Relaxed point defects in Fe3Al2Si4 (Cmcm)

Each is one defect in a periodic cell, named by the atoms that it adds and removes. Nearby atoms may have rearranged, and its site needn't be the most stable one. Unless it was free, the lattice is the bulk crystal's, which may come from another functional.

One Fe vacancy (Al20Fe29Si40), relaxed in r2SCAN:
89
Lattice="0 0 9.9774 -9.064 -6.0605 0 18.128 0 0" pbc="T T T"
Si -5.451 -3.864 0.148
Si -1.82 -3.872 0.137
Si 1.82 -3.872 0.137
Si 5.451 -3.864 0.148
Si 9.064 -3.851 0.13
Al -7.276 -5.389 1.063
Al -3.645 -5.36 1.111
Al 0 -5.362 1.081
Al 3.645 -5.36 1.111
Al 7.276 -5.389 1.063
Fe 9.064 -1.802 1.217
Fe -1.814 -1.818 1.251
Fe 1.814 -1.818 1.251
Fe 5.437 -1.808 1.264
Fe 12.691 -1.808 1.264
Fe -5.57 -4.29 2.494
Fe -1.812 -4.265 2.494
Fe 1.812 -4.265 2.494
Fe 5.57 -4.29 2.494
Si -3.668 -2.962 2.494
Si 3.668 -2.962 2.494
Si 0 -2.906 2.494
Si 7.381 -2.919 2.494
Si 10.747 -2.919 2.494
Si 3.602 -0.578 2.494
Si 7.282 -0.55 2.494
Si 10.846 -0.55 2.494
Si 14.526 -0.578 2.494
Si 0 -0.538 2.494
Fe -1.814 -1.818 3.738
Fe 1.814 -1.818 3.738
Fe 5.437 -1.808 3.725
Fe 12.691 -1.808 3.725
Fe 9.064 -1.802 3.772
Al -7.276 -5.389 3.925
Al -3.645 -5.36 3.878
Al 0 -5.362 3.908
Al 3.645 -5.36 3.878
Al 7.276 -5.389 3.925
Si -5.451 -3.864 4.841
Si 5.451 -3.864 4.841
Si -1.82 -3.872 4.851
Si 1.82 -3.872 4.851
Si 9.064 -3.851 4.858
Si 0 -2.205 5.131
Si 3.635 -2.192 5.108
Si 7.245 -2.192 5.115
Si 10.883 -2.192 5.115
Si 14.493 -2.192 5.108
Al 1.822 -0.719 6.096
Al 5.44 -0.692 6.071
Al 9.064 -0.705 6.085
Al 12.688 -0.692 6.071
Al 16.306 -0.719 6.096
Fe 7.25 -4.256 6.243
Fe 10.878 -4.256 6.243
Fe -3.633 -4.24 6.238
Fe 0 -4.247 6.246
Fe 3.633 -4.24 6.238
Si -5.432 -5.514 7.483
Si -1.814 -5.511 7.483
Si 1.814 -5.511 7.483
Si 5.432 -5.514 7.483
Si 9.064 -5.515 7.483
Si 5.445 -3.153 7.483
Si 12.683 -3.153 7.483
Si -1.821 -3.147 7.483
Si 1.821 -3.147 7.483
Si 9.064 -3.145 7.483
Fe 0 -1.795 7.483
Fe 3.639 -1.792 7.483
Fe 7.242 -1.789 7.483
Fe 10.886 -1.789 7.483
Fe 14.489 -1.792 7.483
Fe 7.25 -4.256 8.724
Fe 10.878 -4.256 8.724
Fe -3.633 -4.24 8.728
Fe 0 -4.247 8.72
Fe 3.633 -4.24 8.728
Al 1.822 -0.719 8.87
Al 5.44 -0.692 8.896
Al 9.064 -0.705 8.881
Al 12.688 -0.692 8.896
Al 16.306 -0.719 8.87
Si 0 -2.205 9.836
Si 3.635 -2.192 9.858
Si 7.245 -2.192 9.851
Si 10.883 -2.192 9.851
Si 14.493 -2.192 9.858
